Relaxed structures from a DFT study of Al substituting for Cu at the metastable form of the coincidence interface of Al-terminated θ-CuAl2(001) with Ta-terminated WC-type TaN(0001)

They can include metastable forms and reference structures, such as a clean host or a free molecule. Learned potentials proposed many of the starting structures, and made any amorphous part.

A periodic cell (Al63Cu30N45Ta60), relaxed in r2SCAN with the first 48 atoms held:
198
Lattice="6.0007 6.0007 0 -12.0015 6.0007 0 -0.606 -0.1212 23.9864" pbc="T T T"
Cu -1.66 2.664 0.039
Cu 0.031 4.351 0.043
Al -8.391 5.079 0.221
Al -3.814 6.517 0.208
Al -0.982 6.486 0.233
Al 1.763 6.913 0.218
Al -7.09 9.76 0.18
Al -3.794 3.675 0.252
Al -6.525 7.131 0.318
Al -4.448 9.22 0.32
Al 0.665 2.027 0.424
Al 2.387 4.179 0.419
Al 4.504 6.298 0.414
Al -0.2 8.895 1.339
N -9.244 5.205 20.308
N -4.458 6.418 20.344
N -7.236 7.208 20.335
N -5.248 9.198 20.336
N -0.849 2.811 20.407
N -3.647 3.6 20.357
N -6.449 4.395 20.377
N 1.171 4.793 20.398
N -1.64 5.608 20.356
N -12.043 5.995 20.354
N 3.167 6.791 20.399
N 0.359 7.603 20.383
N -10.034 8.004 20.353
N -2.434 8.411 20.378
N -8.046 10.007 20.364
Ta -4.007 1.992 21.831
Ta -2.058 4.021 21.84
Ta -4.83 4.807 21.794
Ta -7.667 5.622 21.779
Ta -0.032 5.969 21.827
Ta -10.415 6.375 21.762
Ta -2.847 6.792 21.793
Ta -8.406 8.381 21.798
Ta -3.663 9.628 21.781
Ta -6.42 10.367 21.802
Ta -1.217 1.165 21.878
Ta 0.796 3.179 21.876
Ta 2.786 5.175 21.927
Ta -5.641 7.603 21.858
Ta -0.816 8.777 21.917
Cu -6.507 4.689 23.848
Cu -2.725 8.471 23.845
Cu -11.469 5.581 23.948
Cu -9.609 7.434 23.943
Cu -8.245 8.453 1.948
Cu -5.79 10.891 1.923
Cu -2.835 2.001 1.955
Cu -5.29 5.323 2.044
Cu 0.639 5.528 1.977
Cu -2.604 8.027 2.059
Al -1.31 3.967 2.446
Al -9.692 6.33 2.528
Al -0.559 1.178 3.002
Al 1.465 3.223 3.016
Al -7.726 4.381 3.212
Al -4.55 9.17 3.231
Al -3.227 5.959 3.33
Al -6.5 7.23 3.252
Al -7.674 10.327 3.319
Al -4.549 3.203 3.357
Al 2.492 6.174 3.386
Al -0.51 7.282 3.397
Cu -2.481 2.28 4.308
Cu 0.397 5.174 4.332
Cu -8.626 8.114 4.288
Cu -5.499 11.246 4.265
Cu -5.558 5.227 4.386
Cu -2.562 8.234 4.444
Al -6.581 9.137 5.448
Al -0.443 3.143 5.516
Al 4.423 6.183 5.516
Al -10.627 7.216 5.509
Al -4.589 7.257 5.513
Al -6.556 3.204 5.581
Al 2.433 4.2 5.57
Al -3.431 4.291 5.619
Al -7.641 6.103 5.591
Al 1.384 7.3 5.63
Al -3.52 10.263 5.593
Al -1.637 6.229 5.691
Cu -2.48 2.202 6.679
Cu -5.49 5.214 6.74
Cu 0.428 5.217 6.739
Cu -8.628 8.144 6.705
Cu -5.605 11.209 6.68
Cu -2.627 8.304 6.97
Al -5.033 8.91 7.604
Al -7.763 10.261 7.776
Al -4.461 3.193 7.912
Al -0.49 7.414 7.851
Al -0.41 1.197 8.042
Al -1.565 4.232 7.952
Al -9.547 6.116 7.999
Al -3.47 6.264 8.013
Al -6.714 6.979 8.049
Al -7.283 4.158 8.072
Al 2.385 6.233 8.066
Al 1.395 3.327 8.181
Cu -2.477 2.216 9.009
Cu -5.692 10.854 9.034
Cu -5.279 5.14 9.135
Cu 0.149 5.525 9.115
Cu -8.53 8.243 9.111
Cu -3.392 9.755 9.068
Al -3.69 3.577 10.744
Al -7.922 10.034 10.739
Al -0.882 2.864 10.766
Al -1.655 5.582 10.803
Al -4.385 6.484 10.837
Al -7.131 7.11 10.793
Al 0.345 7.518 10.767
Al -5.162 9.209 10.831
Al -0.08 0.151 10.94
Al -6.626 4.357 10.869
Al 1.316 4.685 10.899
Al -9.312 5.348 10.861
Al 3.143 6.804 10.868
Al -10.118 8.004 10.856
Al -2.413 8.368 10.856
Ta -1.245 1.205 13.139
Ta -4.052 1.99 13.093
Ta 0.758 3.189 13.114
Ta -2.045 3.994 13.082
Ta -4.834 4.79 13.111
Ta 2.787 5.191 13.107
Ta -7.631 5.606 13.099
Ta -0.03 5.982 13.137
Ta -10.427 6.403 13.133
Ta -2.825 6.789 13.116
Ta -5.623 7.602 13.09
Ta -8.422 8.405 13.115
Ta -0.829 8.784 13.107
Ta -3.619 9.604 13.142
Ta -6.416 10.396 13.127
N -0.851 2.812 14.588
N -3.65 3.6 14.57
N -6.442 4.401 14.571
N 1.168 4.796 14.583
N -9.24 5.211 14.586
N -1.641 5.601 14.579
N -12.045 6.008 14.59
N -4.441 6.405 14.572
N 3.151 6.802 14.585
N -7.237 7.211 14.569
N 0.354 7.595 14.584
N -10.038 8.016 14.582
N -2.434 8.399 14.579
N -5.234 9.207 14.579
N -8.039 10.006 14.581
Ta -1.241 1.203 16.03
Ta -4.04 1.997 16.021
Ta 0.761 3.202 16.027
Ta -2.041 3.998 16.019
Ta -4.837 4.797 16.011
Ta 2.762 5.2 16.028
Ta -7.634 5.601 16.01
Ta -0.036 5.996 16.025
Ta -10.439 6.405 16.02
Ta -2.836 6.797 16.017
Ta -5.635 7.601 16.009
Ta -8.436 8.403 16.014
Ta -0.835 8.797 16.02
Ta -3.634 9.601 16.015
Ta -6.437 10.404 16.019
N -0.842 2.804 17.485
N -3.641 3.599 17.473
N -6.439 4.398 17.467
N 1.161 4.802 17.486
N -9.238 5.203 17.458
N -1.639 5.6 17.475
N -12.047 6.007 17.471
N -4.441 6.402 17.464
N 3.159 6.803 17.486
N -7.238 7.204 17.459
N 0.361 7.601 17.48
N -10.043 8.01 17.469
N -2.434 8.401 17.47
N -5.24 9.202 17.462
N -8.044 10.008 17.472
Ta -1.24 1.202 18.946
Ta -4.039 1.996 18.936
Ta 0.76 3.201 18.945
Ta -2.038 3.999 18.931
Ta -4.839 4.797 18.918
Ta 2.762 5.2 18.948
Ta -7.635 5.597 18.904
Ta -0.035 6 18.937
Ta -10.441 6.403 18.904
Ta -2.836 6.8 18.919
Ta -5.638 7.6 18.912
Ta -8.438 8.403 18.914
Ta -0.836 8.798 18.941
Ta -3.635 9.598 18.906
Ta -6.44 10.401 18.916

A periodic cell (Al63Cu30N45Ta60), relaxed in r2SCAN with the first 48 atoms held:
198
Lattice="6.0007 6.0007 0 -12.0015 6.0007 0 -0.606 -0.1212 23.9864" pbc="T T T"
Cu -1.66 2.664 0.039
Cu 0.031 4.351 0.043
Al -8.391 5.079 0.221
Al -3.814 6.517 0.208
Al -0.982 6.486 0.233
Al 1.763 6.913 0.218
Al -7.09 9.76 0.18
Al -3.794 3.675 0.252
Al -6.525 7.131 0.318
Al -4.448 9.22 0.32
Al 0.665 2.027 0.424
Al 2.387 4.179 0.419
Al 4.504 6.298 0.414
Al -0.2 8.895 1.339
N -9.244 5.205 20.308
N -4.458 6.418 20.344
N -7.236 7.208 20.335
N -5.248 9.198 20.336
N -0.849 2.811 20.407
N -3.647 3.6 20.357
N -6.449 4.395 20.377
N 1.171 4.793 20.398
N -1.64 5.608 20.356
N -12.043 5.995 20.354
N 3.167 6.791 20.399
N 0.359 7.603 20.383
N -10.034 8.004 20.353
N -2.434 8.411 20.378
N -8.046 10.007 20.364
Ta -4.007 1.992 21.831
Ta -2.058 4.021 21.84
Ta -4.83 4.807 21.794
Ta -7.667 5.622 21.779
Ta -0.032 5.969 21.827
Ta -10.415 6.375 21.762
Ta -2.847 6.792 21.793
Ta -8.406 8.381 21.798
Ta -3.663 9.628 21.781
Ta -6.42 10.367 21.802
Ta -1.217 1.165 21.878
Ta 0.796 3.179 21.876
Ta 2.786 5.175 21.927
Ta -5.641 7.603 21.858
Ta -0.816 8.777 21.917
Cu -6.507 4.689 23.848
Cu -2.725 8.471 23.845
Cu -11.469 5.581 23.948
Cu -9.609 7.434 23.943
Cu -8.248 8.463 1.944
Cu -5.786 10.899 1.923
Cu -2.839 2.014 1.951
Cu -5.305 5.338 2.043
Cu 0.633 5.535 1.973
Cu -2.611 8.047 2.061
Al -1.323 3.987 2.455
Al -9.689 6.336 2.53
Al -0.563 1.188 2.995
Al 1.461 3.236 3.008
Al -7.714 4.395 3.2
Al -6.493 7.253 3.241
Al -4.545 9.195 3.237
Al -3.232 5.977 3.32
Al -7.67 10.343 3.31
Al -4.552 3.226 3.351
Al 2.494 6.184 3.371
Al -0.512 7.301 3.394
Cu -2.489 2.296 4.298
Cu 0.404 5.204 4.327
Cu -8.613 8.139 4.281
Cu -5.506 11.266 4.276
Cu -5.554 5.247 4.388
Cu -2.554 8.264 4.447
Al -6.569 9.166 5.439
Al -0.454 3.191 5.471
Al 4.416 6.197 5.512
Al -10.616 7.253 5.457
Al -4.576 7.271 5.499
Al -6.549 3.23 5.585
Al 2.437 4.234 5.554
Al -3.428 4.323 5.614
Al -7.622 6.135 5.583
Al 1.389 7.331 5.618
Al -3.518 10.292 5.586
Al -1.627 6.255 5.685
Cu -2.485 2.241 6.666
Cu -5.485 5.245 6.745
Cu 0.436 5.26 6.733
Cu -8.62 8.186 6.698
Cu -5.602 11.26 6.728
Cu -2.621 8.321 6.978
Al -5.013 8.907 7.583
Al -0.322 1.465 7.818
Al -0.466 7.441 7.841
Al -7.782 10.264 7.753
Al -4.433 3.22 7.92
Al -9.374 6.115 7.88
Al -1.526 4.243 7.969
Al -3.444 6.251 8.006
Al 2.399 6.263 8.047
Al -7.256 4.152 8.094
Al -6.697 7.013 8.063
Al 1.454 3.434 8.198
Cu -2.431 2.204 9.003
Cu -5.268 5.152 9.141
Cu 0.178 5.565 9.126
Cu -8.527 8.273 9.149
Cu -3.401 9.771 9.073
Al -5.598 11.081 9.098
Al -3.674 3.56 10.743
Al -7.861 10.116 10.731
Al -0.884 2.808 10.798
Al -1.636 5.56 10.802
Al -4.367 6.467 10.849
Al -7.124 7.096 10.789
Al 0.37 7.511 10.777
Al -10.253 7.9 10.8
Al -6.622 4.351 10.871
Al 1.349 4.629 10.882
Al -9.326 5.329 10.893
Al 3.193 6.767 10.856
Al -2.396 8.357 10.855
Al -5.134 9.151 10.865
Cu -0.152 0.209 11.042
Ta -4.046 1.982 13.091
Ta 0.757 3.187 13.114
Ta -2.044 3.99 13.088
Ta -4.833 4.784 13.112
Ta 2.781 5.186 13.108
Ta -7.633 5.601 13.099
Ta -0.028 5.975 13.136
Ta -10.43 6.401 13.149
Ta -2.822 6.784 13.119
Ta -5.626 7.592 13.097
Ta -8.435 8.403 13.087
Ta -0.826 8.78 13.108
Ta -6.415 10.391 13.127
Ta -1.248 1.203 13.168
Ta -3.618 9.597 13.154
N -0.85 2.81 14.596
N -3.648 3.596 14.573
N -6.442 4.398 14.573
N 1.166 4.793 14.587
N -9.24 5.205 14.591
N -1.639 5.599 14.582
N -12.048 6.003 14.592
N -4.441 6.401 14.575
N 3.149 6.797 14.594
N -7.243 7.211 14.565
N 0.356 7.59 14.583
N -10.039 8.012 14.581
N -2.432 8.393 14.584
N -5.236 9.204 14.583
N -8.037 9.999 14.574
Ta -1.242 1.199 16.036
Ta -4.04 1.994 16.023
Ta 0.761 3.2 16.03
Ta -2.04 3.996 16.022
Ta -4.837 4.794 16.013
Ta 2.762 5.197 16.03
Ta -7.635 5.599 16.011
Ta -0.036 5.994 16.027
Ta -10.439 6.401 16.021
Ta -2.835 6.794 16.02
Ta -5.636 7.598 16.01
Ta -8.437 8.4 16.01
Ta -0.834 8.794 16.022
Ta -3.634 9.597 16.019
Ta -6.438 10.399 16.019
N -0.842 2.803 17.488
N -3.641 3.597 17.475
N -6.439 4.396 17.468
N 1.161 4.8 17.488
N -9.238 5.201 17.459
N -1.639 5.599 17.477
N -12.047 6.004 17.473
N -4.441 6.4 17.465
N 3.158 6.8 17.489
N -7.239 7.203 17.458
N 0.361 7.6 17.482
N -10.043 8.008 17.469
N -2.434 8.399 17.472
N -5.241 9.2 17.463
N -8.044 10.005 17.471
Ta -1.24 1.2 18.948
Ta -4.039 1.995 18.937
Ta 0.761 3.2 18.946
Ta -2.038 3.998 18.933
Ta -4.839 4.796 18.919
Ta 2.762 5.199 18.949
Ta -7.635 5.596 18.905
Ta -0.035 5.999 18.938
Ta -10.441 6.402 18.905
Ta -2.836 6.799 18.92
Ta -5.638 7.599 18.913
Ta -8.438 8.401 18.914
Ta -0.836 8.797 18.942
Ta -3.635 9.597 18.907
Ta -6.441 10.4 18.917

A periodic cell (Al63Cu30N45Ta60), relaxed in r2SCAN with the first 48 atoms held:
198
Lattice="6.0007 6.0007 0 -12.0015 6.0007 0 -0.606 -0.1212 23.9864" pbc="T T T"
Cu -1.66 2.664 0.039
Cu 0.031 4.351 0.043
Al -8.391 5.079 0.221
Al -3.814 6.517 0.208
Al -0.982 6.486 0.233
Al 1.763 6.913 0.218
Al -7.09 9.76 0.18
Al -3.794 3.675 0.252
Al -6.525 7.131 0.318
Al -4.448 9.22 0.32
Al 0.665 2.027 0.424
Al 2.387 4.179 0.419
Al 4.504 6.298 0.414
Al -0.2 8.895 1.339
N -9.244 5.205 20.308
N -4.458 6.418 20.344
N -7.236 7.208 20.335
N -5.248 9.198 20.336
N -0.849 2.811 20.407
N -3.647 3.6 20.357
N -6.449 4.395 20.377
N 1.171 4.793 20.398
N -1.64 5.608 20.356
N -12.043 5.995 20.354
N 3.167 6.791 20.399
N 0.359 7.603 20.383
N -10.034 8.004 20.353
N -2.434 8.411 20.378
N -8.046 10.007 20.364
Ta -4.007 1.992 21.831
Ta -2.058 4.021 21.84
Ta -4.83 4.807 21.794
Ta -7.667 5.622 21.779
Ta -0.032 5.969 21.827
Ta -10.415 6.375 21.762
Ta -2.847 6.792 21.793
Ta -8.406 8.381 21.798
Ta -3.663 9.628 21.781
Ta -6.42 10.367 21.802
Ta -1.217 1.165 21.878
Ta 0.796 3.179 21.876
Ta 2.786 5.175 21.927
Ta -5.641 7.603 21.858
Ta -0.816 8.777 21.917
Cu -6.507 4.689 23.848
Cu -2.725 8.471 23.845
Cu -11.469 5.581 23.948
Cu -9.609 7.434 23.943
Cu -8.29 8.484 1.935
Cu -5.83 10.963 1.937
Cu -2.863 2.083 1.966
Cu 0.582 5.543 1.955
Cu -5.413 5.361 2.059
Cu -2.675 8.127 2.061
Al -1.406 4.065 2.471
Al -9.741 6.365 2.537
Al -0.644 1.254 3.026
Al 1.37 3.258 3
Al -7.766 4.431 3.178
Al -6.561 7.285 3.243
Al -4.614 9.241 3.241
Al 4.244 4.395 3.269
Al -3.358 6.048 3.289
Al 2.436 6.217 3.311
Al -0.578 7.32 3.334
Al -4.626 3.262 3.356
Cu 0.315 5.218 4.306
Cu -8.698 8.172 4.253
Cu -5.619 11.288 4.302
Cu -2.611 2.324 4.371
Cu -5.642 5.289 4.416
Cu -2.617 8.323 4.45
Al -10.719 7.305 5.399
Al -6.722 9.219 5.395
Al -0.581 3.178 5.478
Al 2.329 4.225 5.502
Al -1.694 6.271 5.493
Al 4.301 6.268 5.52
Al 1.303 7.313 5.458
Al -4.693 7.38 5.481
Al -6.625 3.296 5.573
Al -3.555 4.359 5.593
Al -7.716 6.187 5.578
Al -3.596 10.356 5.581
Cu 0.228 5.211 6.735
Cu -8.78 8.185 6.702
Cu -2.661 2.288 6.844
Cu -5.571 5.372 6.815
Cu -5.719 11.449 6.756
Cu -2.635 8.309 6.984
Al -5.181 9.176 7.476
Al 2.427 6.068 7.683
Al 0.205 7.963 7.753
Al -7.744 10.196 7.821
Al -9.618 6.111 8.005
Al -6.891 7.106 8.014
Al -1.838 6.21 8.128
Al 1.493 3.488 8.187
Al -7.284 4.288 8.187
Al -1.197 3.67 8.293
Al -3.937 4.29 8.287
Al -4.273 6.986 8.38
Al -1.054 0.953 8.537
Cu -3.448 9.649 9.025
Cu -3.737 2.009 9.107
Cu 0.345 5.835 9.088
Cu -5.685 10.879 9.135
Cu -8.637 8.278 9.155
Al -7.847 10.075 10.741
Al -0.835 2.763 10.847
Al -6.527 4.383 10.799
Al -9.432 5.274 10.84
Al -1.544 5.552 10.828
Al -7.23 7.119 10.802
Al 0.414 7.595 10.833
Al -2.401 8.304 10.825
Al -5.167 9.099 10.813
Al -3.602 3.64 10.899
Al 1.334 4.641 10.88
Al -4.434 6.323 10.858
Al 3.268 6.715 10.887
Al -10.221 7.909 10.863
Cu -0.182 0.244 10.986
Ta -4.006 1.977 13.137
Ta 0.787 3.189 13.133
Ta -1.998 3.982 13.115
Ta -4.831 4.773 13.114
Ta 2.802 5.183 13.119
Ta -7.639 5.578 13.078
Ta 0.005 5.977 13.14
Ta -10.426 6.389 13.145
Ta -2.815 6.768 13.11
Ta -5.622 7.578 13.084
Ta -8.419 8.396 13.104
Ta -0.815 8.777 13.09
Ta -3.611 9.575 13.125
Ta -6.404 10.392 13.116
Ta -1.219 1.204 13.183
N -0.828 2.807 14.614
N -3.628 3.596 14.586
N -6.438 4.389 14.569
N 1.185 4.794 14.599
N -9.233 5.193 14.578
N -1.62 5.597 14.587
N -12.036 5.999 14.595
N -4.433 6.393 14.571
N 3.172 6.792 14.609
N -7.238 7.198 14.557
N 0.374 7.591 14.588
N -10.028 8.005 14.589
N -2.421 8.382 14.572
N -5.228 9.195 14.569
N -8.021 9.997 14.58
Ta -1.228 1.196 16.047
Ta -4.028 1.993 16.033
Ta 0.775 3.197 16.04
Ta -2.028 3.995 16.033
Ta -4.83 4.79 16.015
Ta 2.775 5.194 16.038
Ta -7.629 5.59 16.003
Ta -0.024 5.993 16.032
Ta -10.429 6.394 16.02
Ta -2.827 6.79 16.016
Ta -5.629 7.591 16.003
Ta -8.426 8.394 16.012
Ta -0.827 8.79 16.018
Ta -3.626 9.588 16.008
Ta -6.427 10.393 16.017
N -0.833 2.801 17.495
N -3.635 3.597 17.479
N -6.435 4.393 17.466
N 1.169 4.799 17.494
N -9.232 5.195 17.455
N -1.632 5.598 17.48
N -12.038 5.999 17.474
N -4.436 6.397 17.463
N 3.167 6.798 17.496
N -7.233 7.197 17.455
N 0.367 7.599 17.484
N -10.034 8.003 17.471
N -2.429 8.396 17.468
N -5.234 9.195 17.458
N -8.036 10 17.473
Ta -4.035 1.994 18.941
Ta 0.765 3.198 18.95
Ta -2.034 3.997 18.936
Ta -4.837 4.795 18.919
Ta -7.632 5.594 18.903
Ta -0.031 5.998 18.94
Ta -10.436 6.399 18.905
Ta -2.833 6.798 18.919
Ta -5.635 7.597 18.91
Ta -8.434 8.398 18.914
Ta -0.833 8.796 18.941
Ta -3.632 9.595 18.904
Ta -6.436 10.397 18.916
Ta -1.235 1.199 18.952
Ta 2.767 5.197 18.952

A periodic cell (Al62Cu31N45Ta60), relaxed in r2SCAN with the first 48 atoms held:
198
Lattice="6.0007 6.0007 0 -12.0015 6.0007 0 -0.606 -0.1212 23.9864" pbc="T T T"
Cu -1.66 2.664 0.039
Cu 0.031 4.351 0.043
Al -8.391 5.079 0.221
Al -3.814 6.517 0.208
Al -0.982 6.486 0.233
Al 1.763 6.913 0.218
Al -7.09 9.76 0.18
Al -3.794 3.675 0.252
Al -6.525 7.131 0.318
Al -4.448 9.22 0.32
Al 0.665 2.027 0.424
Al 2.387 4.179 0.419
Al 4.504 6.298 0.414
Al -0.2 8.895 1.339
N -9.244 5.205 20.308
N -4.458 6.418 20.344
N -7.236 7.208 20.335
N -5.248 9.198 20.336
N -0.849 2.811 20.407
N -3.647 3.6 20.357
N -6.449 4.395 20.377
N 1.171 4.793 20.398
N -1.64 5.608 20.356
N -12.043 5.995 20.354
N 3.167 6.791 20.399
N 0.359 7.603 20.383
N -10.034 8.004 20.353
N -2.434 8.411 20.378
N -8.046 10.007 20.364
Ta -4.007 1.992 21.831
Ta -2.058 4.021 21.84
Ta -4.83 4.807 21.794
Ta -7.667 5.622 21.779
Ta -0.032 5.969 21.827
Ta -10.415 6.375 21.762
Ta -2.847 6.792 21.793
Ta -8.406 8.381 21.798
Ta -3.663 9.628 21.781
Ta -6.42 10.367 21.802
Ta -1.217 1.165 21.878
Ta 0.796 3.179 21.876
Ta 2.786 5.175 21.927
Ta -5.641 7.603 21.858
Ta -0.816 8.777 21.917
Cu -6.507 4.689 23.848
Cu -2.725 8.471 23.845
Cu -11.469 5.581 23.948
Cu -9.609 7.434 23.943
Cu -8.289 8.485 1.938
Cu -5.83 10.954 1.937
Cu -2.872 2.067 1.982
Cu 0.577 5.546 1.974
Cu -5.362 5.359 2.062
Cu -2.669 8.09 2.068
Al -1.393 4.037 2.467
Al -9.736 6.361 2.535
Al -0.637 1.247 3.029
Al 1.375 3.263 3.01
Al -7.751 4.415 3.19
Al -6.554 7.279 3.243
Al -4.604 9.23 3.245
Al 4.243 4.393 3.278
Al -4.622 3.261 3.4
Al -3.312 6 3.359
Al 2.417 6.208 3.355
Al -0.577 7.321 3.377
Cu 0.287 5.207 4.338
Cu -8.7 8.173 4.259
Cu -5.602 11.293 4.296
Cu -2.606 2.311 4.384
Cu -5.624 5.29 4.412
Cu -2.61 8.306 4.46
Al -10.719 7.303 5.426
Al -6.703 9.213 5.393
Al -0.593 3.169 5.546
Al 4.303 6.211 5.524
Al 1.315 7.288 5.533
Al -4.663 7.367 5.518
Al -6.598 3.278 5.593
Al 2.308 4.214 5.552
Al -7.733 6.193 5.56
Al -1.702 6.29 5.627
Al -3.592 10.349 5.577
Al -3.568 4.329 5.772
Cu -8.766 8.186 6.702
Cu -5.71 11.407 6.749
Cu -2.619 2.161 6.796
Cu 0.25 5.201 6.758
Cu -5.642 5.419 6.764
Cu -2.629 8.361 6.972
Al -5.159 9.143 7.49
Al 0.127 7.847 7.813
Al -7.77 10.221 7.806
Al 2.338 6.041 7.908
Al -9.607 6.102 7.997
Al -6.887 7.105 8.04
Al 1.247 3.27 8.144
Al -7.277 4.277 8.167
Al -1.506 3.766 8.277
Al -2.155 6.36 8.321
Cu -4.427 7.094 8.425
Al -0.947 1.035 8.467
Al -4.398 4.53 8.568
Cu -3.624 2.216 9.015
Cu -3.426 9.648 9.024
Cu 0.075 5.676 9.098
Cu -8.677 8.315 9.128
Cu -5.688 10.881 9.129
Al -7.849 10.094 10.71
Al -0.833 2.808 10.819
Al -6.5 4.388 10.787
Al 1.345 4.658 10.843
Al -9.46 5.262 10.831
Al -4.4 6.349 10.791
Al 3.262 6.763 10.84
Al -7.277 7.129 10.797
Al 0.446 7.57 10.77
Al -10.238 7.911 10.845
Al -2.369 8.325 10.823
Al -5.159 9.058 10.763
Al -3.568 3.629 10.94
Al -1.585 5.56 10.897
Cu -0.209 0.274 10.961
Ta -4.007 1.979 13.129
Ta 0.788 3.197 13.12
Ta -1.994 3.984 13.127
Ta -4.828 4.785 13.111
Ta 2.804 5.192 13.098
Ta -7.637 5.579 13.065
Ta 0.009 5.985 13.135
Ta -10.425 6.395 13.131
Ta -2.815 6.779 13.107
Ta -5.62 7.579 13.062
Ta -8.421 8.403 13.095
Ta -0.805 8.782 13.078
Ta -3.61 9.578 13.111
Ta -6.398 10.395 13.092
Ta -1.22 1.21 13.168
N -7.237 7.202 14.545
N -0.825 2.808 14.609
N -3.629 3.599 14.585
N -6.435 4.393 14.561
N 1.187 4.798 14.59
N -9.232 5.196 14.566
N -1.618 5.604 14.585
N -12.036 6.002 14.58
N -4.432 6.399 14.567
N 3.174 6.797 14.599
N 0.375 7.595 14.586
N -10.028 8.01 14.58
N -2.418 8.388 14.564
N -5.228 9.197 14.555
N -8.02 10.004 14.565
Ta -1.227 1.198 16.04
Ta -4.027 1.996 16.03
Ta 0.777 3.2 16.034
Ta -2.026 3.998 16.032
Ta -4.829 4.794 16.012
Ta 2.777 5.197 16.029
Ta -7.628 5.594 15.995
Ta -0.022 5.996 16.029
Ta -10.428 6.397 16.011
Ta -2.826 6.794 16.012
Ta -5.629 7.595 15.994
Ta -8.425 8.397 16.003
Ta -0.825 8.794 16.013
Ta -3.626 9.592 16
Ta -6.426 10.396 16.005
N -9.232 5.198 17.449
N -7.232 7.199 17.449
N -0.832 2.802 17.491
N -3.634 3.599 17.478
N -6.435 4.395 17.462
N 1.171 4.8 17.489
N -1.631 5.601 17.477
N -12.037 6 17.468
N -4.435 6.4 17.459
N 3.168 6.799 17.491
N 0.367 7.601 17.481
N -10.034 8.005 17.466
N -2.429 8.399 17.463
N -5.234 9.197 17.451
N -8.034 10.002 17.466
Ta -1.234 1.199 18.949
Ta -4.035 1.995 18.939
Ta 0.766 3.199 18.947
Ta -2.034 3.998 18.935
Ta -4.837 4.797 18.917
Ta 2.768 5.198 18.949
Ta -7.633 5.595 18.899
Ta -0.03 5.999 18.938
Ta -10.436 6.4 18.901
Ta -2.833 6.8 18.917
Ta -5.635 7.598 18.907
Ta -8.434 8.4 18.91
Ta -0.833 8.798 18.939
Ta -3.632 9.596 18.901
Ta -6.435 10.398 18.912
